Computed properties of Hf2AgS4 (Fd-3m)

The starting structure is a guess, made by putting other elements into a structure that a learned potential had relaxed, and scaling its cell.

Method
Our DFT code relaxed the cell in r2SCAN, with our DFT code's soft PAW datasets, plane waves to 500 eV, Gaussian smearing of 0.1 eV. A copy was also relaxed with PBEsol (our DFT code), the machine-learned potential PET-MAD-S 1.6 and the hybrid HSE06 (our DFT code).

Computing times, on virtual CPUs of a shared AMD EPYC server
Method | k-points | One run
r2SCAN (our DFT code) | 6×6×6 | 61 s on 1 CPU
r2SCAN (VASP) | 6×6×6 | not given
PBEsol (our DFT code) | 6×6×6 | 26 s on 1 CPU
mBEEF (VASP) | 6×6×6 | not given
r2SCAN+SOC (our DFT code) | 6×6×6 | 60 s on 2 CPUs
HSE06 (our DFT code) | 6×6×6 | 44 s on 16 CPUs
HISS (our DFT code) | 6×6×6 | 41 s on 16 CPUs
PET-MAD-S 1.6 | n/a | under 1 s on 1 CPU
One run is the wall time to compute the 14-atom cell from scratch, at fixed geometry with those k-points, plus any analysis of its bands, orbitals and charges, which differs between methods.

The formation energy's elemental references include the S8 molecule. HSE06 tends to make a metal's bands too wide and its moments too large, so a GGA is often nearer to measurement. The density of states is a broadened average over interpolated bands, and can be 20% or more from the value at the Fermi level itself. The k-mesh alone can make changes of about 3% in the density of states, so its trend here is hardly resolved.

Structure
The crystal is cubic (Fd-3m). Its primitive cell in POSCAR format:
Hf2AgS4
1.0
0 5.3188 5.3188
5.3188 0 5.3188
5.3188 5.3188 0
S Ag Hf
8 2 4
Direct
0.8842 0.8842 0.8842
0.3658 0.3658 0.3658
0.9025 0.3658 0.3658
0.3475 0.8842 0.8842
0.8842 0.8842 0.3475
0.3658 0.3658 0.9025
0.3658 0.9025 0.3658
0.8842 0.3475 0.8842
0.75 0.75 0.75
0.5 0.5 0.5
0.125 0.125 0.125
0.625 0.125 0.125
0.125 0.125 0.625
0.125 0.625 0.125

Properties
Property | r2SCAN | PBEsol | PET-MAD-S 1.6 | HSE06
Formation energy (eV/atom) | −1.472 | −1.303 | −1.475 | −1.403
Bulk modulus (GPa) | n/a | 92 | 88 | 83
Density of states within 0.4 eV of E_F (states/eV per atom) | 0.37 | 0.37 | n/a | 0.34
Shear modulus (GPa) | n/a | 22 | 21 | 22

Stability
At 0 K, PBEsol finds no imaginary vibration at the zone centre.